Relaxed surfaces of IrHg3O6 (R-3)

Miller indices refer to the conventional cell with roughly a = 9.7 Å, c = 11.1 Å. A slab's termination, or an adsorbate's site, needn't be the most stable one. Unless it was free, the lattice is the bulk crystal's, which may come from another functional.

A (01-12) slab (18 Hg, 6 Ir and 36 O atoms, net moment 0.1 μB), relaxed in r2SCAN:
60
Lattice="6.7238 0 0 0 9.8456 0 0 0 26.5715" pbc="T T F"
O 5.634 1.395 7.341
Hg 4.186 7.214 7.338
O 5.747 8.464 7.292
O 2.558 6.059 7.379
O 2.085 3.382 7.597
Hg 6.217 3.255 7.896
Hg 2.869 1.616 8.093
O 0.325 5.05 8.549
O 3.719 9.718 8.589
Ir 5.652 9.819 8.63
O 0.836 0.044 8.724
Ir 2.373 4.835 8.836
O 4.164 4.6 8.977
Hg 1.667 8.178 9.438
O 5.61 8.391 9.943
O 5.52 1.246 10.082
O 2.3 6.351 10.067
Hg 6.071 5.791 10.2
O 2.054 3.69 10.354
Hg 0.501 2.316 10.568
O 2.254 1.05 11.692
Hg 3.811 2.367 11.723
Hg 4.806 8.908 11.742
O 5.419 3.588 11.902
O 5.296 6.342 11.993
O 1.561 8.337 12.154
Hg 2.414 6.532 12.577
O 0.037 0.47 13.13
O 3.359 4.849 13.225
Ir 1.908 0 13.286
Ir 5.27 4.923 13.286
O 0.457 4.997 13.347
O 3.78 9.375 13.441
Hg 1.403 3.314 13.994
O 2.256 1.509 14.418
O 5.245 3.504 14.578
O 5.121 6.257 14.669
Hg 5.735 0.937 14.829
Hg 0.005 7.479 14.849
O 1.562 8.796 14.88
Hg 3.315 7.53 16.003
O 1.762 6.156 16.217
Hg 4.469 4.055 16.372
O 1.517 3.495 16.505
O 5.02 8.6 16.489
O 4.93 1.454 16.629
Hg 2.149 1.668 17.134
O 6.376 5.245 17.595
Ir 1.443 5.011 17.736
O 2.98 9.801 17.848
Ir 4.888 0.027 17.942
O 0.097 0.128 17.982
O 3.491 4.795 18.023
Hg 0.947 8.229 18.479
Hg 4.323 6.591 18.676
O 1.731 6.464 18.975
Hg 6.354 2.632 19.234
O 1.259 3.787 19.193
O 4.906 8.45 19.23
O 4.793 1.382 19.28

A (3-2-12) slab (24 Hg, 8 Ir and 48 O atoms, net moment 0.8 μB), relaxed in r2SCAN with the first 34 atoms held:
80
Lattice="9.1598 0 0 0.7114 11.9012 0 0 0 26.1567" pbc="T T F"
O 5.957 11.115 10.942
Hg 8.037 4.669 11.166
O 5.394 4.831 11.158
O 2.665 5.261 11.169
Hg 5.988 9.199 11.608
Ir 3.869 0.316 11.696
Hg 7.017 1.407 11.74
Ir 4.224 6.267 11.696
Hg 1.432 11.127 11.651
Hg 2.461 3.335 11.783
O 5.783 7.273 12.222
O 3.055 7.703 12.233
Hg 9.571 7.865 12.225
O 2.492 1.419 12.449
O 5.165 1.428 12.569
O 8.846 11.104 12.691
O 8.587 5.525 12.922
O 4.441 11.082 13.235
O 4.182 5.503 13.465
O 7.152 3.277 13.588
O 0.666 3.286 13.708
Hg 3.457 8.741 13.932
O 0.814 8.904 13.924
O 7.245 9.334 13.935
Hg 0.696 1.37 14.374
Hg 5.3 3.299 14.417
Ir 8.448 4.389 14.461
Hg 2.437 5.479 14.506
Hg 7.041 7.408 14.548
Ir 8.804 10.339 14.461
Hg 4.28 0.036 14.99
O 1.203 11.345 14.987
O 7.634 11.775 14.998
O 7.071 5.491 15.215
O 9.064 8.94 7.116
O 8.448 3.105 7.268
O 0.354 0.737 8.236
O 8.001 6.673 8.209
O 1.493 7.096 8.305
O 6.857 1.276 8.63
Hg 1.236 5.152 8.727
Ir 9.08 8.174 8.651
Ir 8.536 2.253 8.77
Hg 2.252 1.009 8.912
Hg 7.618 11.187 8.91
Hg 6.194 6.878 9.032
O 1.103 3.218 9.213
O 7.489 9.205 9.219
O 7.37 3.744 9.491
O 1.036 9.406 9.582
Hg 2.924 8.574 9.713
Hg 5.319 3.007 9.864
O 4.358 7.078 9.862
O 3.972 1.368 9.999
O 8.938 7.214 10.428
O 8.695 1.712 10.625
O 3.24 11.122 10.754
O 0.628 5.484 15.403
O 3.622 2.993 15.532
O 4.091 9.393 15.729
O 8.345 3.337 16.158
Hg 6.998 1.698 16.293
O 8.67 9.528 16.295
Hg 0.945 8.032 16.443
O 2.832 7.2 16.575
O 4.947 0.961 16.665
O 2.054 1.487 16.943
O 5.54 7.401 16.938
Hg 6.835 9.729 17.125
Hg 0.905 3.696 17.245
Hg 5.41 5.419 17.247
Ir 3.781 2.452 17.386
Hg 2.633 11.455 17.429
O 5.46 3.429 17.527
Ir 3.948 8.433 17.505
O 2.803 3.968 17.921
O 2.376 9.51 17.851
O 5.027 9.934 17.948
O 3.869 1.6 18.889
O 3.964 7.666 19.041

A (10-11) slab (12 Hg, 4 Ir and 24 O atoms, net moment 2 μB), relaxed in r2SCAN with the first 16 atoms held:
40
Lattice="6.7238 0 0 -0.4846 6.7063 0 0 0 26.8183" pbc="T T F"
O 2.629 4.481 10.949
Ir 2.393 2.572 11.079
O 2.156 0.663 11.208
O 4.28 2.414 11.441
Hg 6.176 4.26 11.539
O 5.31 5.817 12.51
Hg 2.447 6.368 12.798
O 2.099 2.788 12.972
Hg 0.497 1.895 13.846
O 5.42 3.755 14.324
O 3.354 5.566 14.426
Ir 5.27 5.665 14.422
O 0.462 5.763 14.418
O 5.605 0.868 14.52
Hg 3.804 2.728 14.997
O 2.202 1.835 15.871
O 4.943 5.802 6.185
Ir 5.793 6.001 7.658
O 0.894 6.328 7.743
O 5.953 1.217 7.754
O 6.202 4.071 7.8
Hg 1.006 2.174 8.102
Hg 4.515 3.18 8.399
O 2.802 2.374 9.1
Hg 1.784 5.344 9.331
O 4.985 5.826 9.302
Hg 5.076 0.797 10.482
O 0.497 2.764 10.619
Hg 1.461 4.905 15.961
O 5.259 5.548 16.345
Hg 6.217 0.676 17.093
O 2.7 4.009 17.304
O 0.249 2.544 17.381
Ir 2.314 2.205 17.844
O 2.123 0.304 18.012
O 4.107 1.943 17.96
Hg 5.827 3.874 18.457
Hg 3.29 6.065 18.776
O 1.745 2.624 19.398
O 4.933 5.266 19.562
